Relaxed structures: F-43m GaN(110) on Fm-3m BaF2(110)

2 cells of GaN(110) on 1 of BaF2(110), with [001] along [1-10]; the film is strained by −3.2% and −3.2% in the plane and +2.0% along its normal. The learned potential PET-MAD placed the film on the substrate, for up to three pairs of terminations. DFT then relaxed up to 6 Å on each side of the interface, with the rest of the substrate held and the rest of the film rigid, and the same atoms of each slab alone.

The interface (9 Ba, 18 F, 24 Ga and 24 N atoms), relaxed in r2SCAN+rVV10:
75
Lattice="4.3524 0 0 0 6.1552 0 0 0 51.2" pbc="T T F"
F 2.176 1.424 6.895
F 2.177 4.73 6.884
Ba 4.351 0 6.972
Ba 2.174 3.079 8.95
F 0 1.529 9.029
F 4.351 4.629 9.028
Ba 4.351 0.001 11.224
F 2.175 1.545 11.191
F 2.177 4.61 11.191
F 0 1.539 13.39
Ba 2.176 3.078 13.39
F 0 4.616 13.39
Ba 0 0 15.566
F 2.176 1.539 15.566
F 2.176 4.616 15.566
F 0 1.539 17.742
Ba 2.176 3.078 17.742
F 0 4.616 17.742
Ba 4.35 0.002 19.896
F 2.174 1.551 19.957
F 2.174 4.61 19.954
F 4.346 1.604 22.028
F 4.346 4.561 22.028
Ba 2.18 3.084 22.212
Ba 0.093 0.007 24.086
F 2.155 1.515 24.483
F 2.162 4.675 24.474
N 3.802 3.103 26.356
N 3.707 0.024 26.489
Ga 2.737 1.608 26.525
Ga 2.738 4.596 26.531
Ga 0.438 0.026 28.049
N 1.551 1.571 28.031
Ga 0.422 3.103 28.006
N 1.55 4.635 28.033
N 3.736 0.026 29.674
Ga 2.609 1.567 29.666
N 3.737 3.104 29.656
Ga 2.61 4.641 29.667
Ga 0.429 0.027 31.286
N 1.555 1.566 31.279
Ga 0.426 3.104 31.278
N 1.555 4.643 31.279
N 3.731 0.027 32.9
Ga 2.604 1.566 32.9
N 3.731 3.105 32.9
Ga 2.604 4.644 32.9
Ga 0.428 0.027 34.522
N 1.555 1.566 34.522
Ga 0.428 3.105 34.522
N 1.555 4.644 34.522
N 3.731 0.027 36.143
Ga 2.604 1.566 36.144
N 3.731 3.105 36.143
Ga 2.604 4.644 36.144
Ga 0.428 0.027 37.766
N 1.555 1.566 37.765
Ga 0.428 3.105 37.766
N 1.555 4.644 37.765
N 3.731 0.027 39.387
Ga 2.604 1.566 39.387
N 3.731 3.105 39.387
Ga 2.604 4.644 39.387
Ga 0.437 0.027 40.986
N 1.564 1.566 41.01
Ga 0.437 3.105 40.986
N 1.564 4.643 41.01
N 3.726 0.026 42.618
N 3.726 3.103 42.618
Ga 2.614 1.565 42.663
Ga 2.614 4.642 42.663
Ga 0.633 0.025 44.051
Ga 0.633 3.103 44.051
N 1.577 1.564 44.297
N 1.577 4.642 44.297

The strained slab of F-43m GaN(110) alone (24 Ga and 24 N atoms), relaxed in r2SCAN+rVV10:
48
Lattice="4.3524 0 0 0 6.1552 0 0 0 32" pbc="T T F"
N 3.756 0.033 7.029
N 3.757 3.11 7.029
Ga 2.806 1.571 7.268
Ga 2.806 4.649 7.268
Ga 0.433 0.033 8.668
N 1.547 1.572 8.709
Ga 0.433 3.111 8.668
N 1.547 4.649 8.709
N 3.737 0.033 10.322
Ga 2.609 1.572 10.341
N 3.737 3.111 10.322
Ga 2.609 4.65 10.341
Ga 0.426 0.033 11.943
N 1.553 1.572 11.949
Ga 0.426 3.111 11.943
N 1.553 4.65 11.949
N 3.731 0.034 13.564
Ga 2.604 1.572 13.564
N 3.731 3.111 13.564
Ga 2.604 4.65 13.564
Ga 0.428 0.034 15.186
N 1.555 1.573 15.186
Ga 0.428 3.111 15.186
N 1.555 4.65 15.186
N 3.731 0.034 16.808
Ga 2.604 1.572 16.808
N 3.731 3.111 16.808
Ga 2.604 4.65 16.808
Ga 0.428 0.034 18.43
N 1.555 1.573 18.429
Ga 0.428 3.111 18.43
N 1.555 4.65 18.429
N 3.731 0.034 20.051
Ga 2.604 1.572 20.052
N 3.731 3.111 20.051
Ga 2.604 4.65 20.052
Ga 0.437 0.033 21.651
N 1.564 1.572 21.674
Ga 0.437 3.111 21.651
N 1.564 4.65 21.674
N 3.726 0.032 23.282
Ga 2.614 1.571 23.327
N 3.726 3.11 23.282
Ga 2.614 4.649 23.327
Ga 0.633 0.031 24.715
Ga 0.633 3.109 24.715
N 1.578 1.57 24.961
N 1.578 4.648 24.961
